Relaxed structures from a DFT study of Ruddlesden-Popper Ba2ZrO4; (001) film at +2% biaxial strain

They can include metastable forms, forms that only their symmetry keeps from distorting, and reference structures, such as a clean host or a free molecule. Many lattices were held, and may come from another functional. Learned potentials proposed many of the starting structures, and made any amorphous part.

A crystal, started in the Ruddlesden–Popper n = 1 structure (Ba2ZrO4), loosely relaxed in PBEsol while clamped as a (001) film:
{"group": "Cmce", "cell": {"a": 6.023, "b": 13.128, "c": 6.023}, "sites": [["Ba", "8f", 0, 0.1461, 0.9909], ["O", "8e", 0.25, 0.0079, 0.25], ["O", "8f", 0, 0.1585, 0.5307], ["Zr", "4b", 0, 0, 0.5]]}

A crystal, started in the Ruddlesden–Popper n = 1 structure (Ba2ZrO4), relaxed in PBEsol while clamped as a (001) film:
{"group": "P4_2/ncm", "origin": 2, "cell": {"a": 6.023, "c": 13.119}, "sites": [["Ba", "8i", 0.0081, 0.0081, 0.6462], ["O", "4a", 0.25, 0.75, 0], ["O", "4e", 0.25, 0.25, 0.4866], ["O", "8i", 0.0261, 0.0261, 0.1584], ["Zr", "4d", 0, 0, 0]]}

A crystal, started in the Ruddlesden–Popper n = 1 structure (Ba2ZrO4), relaxed in r2SCAN+rVV10 while clamped as a (001) film:
{"group": "P4_2/ncm", "origin": 2, "cell": {"a": 6.033, "c": 13.251}, "sites": [["Ba", "8i", 0.0031, 0.0031, 0.6464], ["O", "4a", 0.25, 0.75, 0], ["O", "4e", 0.25, 0.25, 0.4944], ["O", "8i", 0.0109, 0.0109, 0.1581], ["Zr", "4d", 0, 0, 0]]}

A crystal, started in the Ruddlesden–Popper n = 1 structure (Ba2ZrO4), relaxed in LDA while clamped as a (001) film:
{"group": "P4_2/ncm", "origin": 2, "cell": {"a": 5.974, "c": 13.007}, "sites": [["Ba", "8i", 0.008, 0.008, 0.6462], ["O", "4a", 0.25, 0.75, 0], ["O", "4e", 0.25, 0.25, 0.4862], ["O", "8i", 0.027, 0.027, 0.1588], ["Zr", "4d", 0, 0, 0]]}
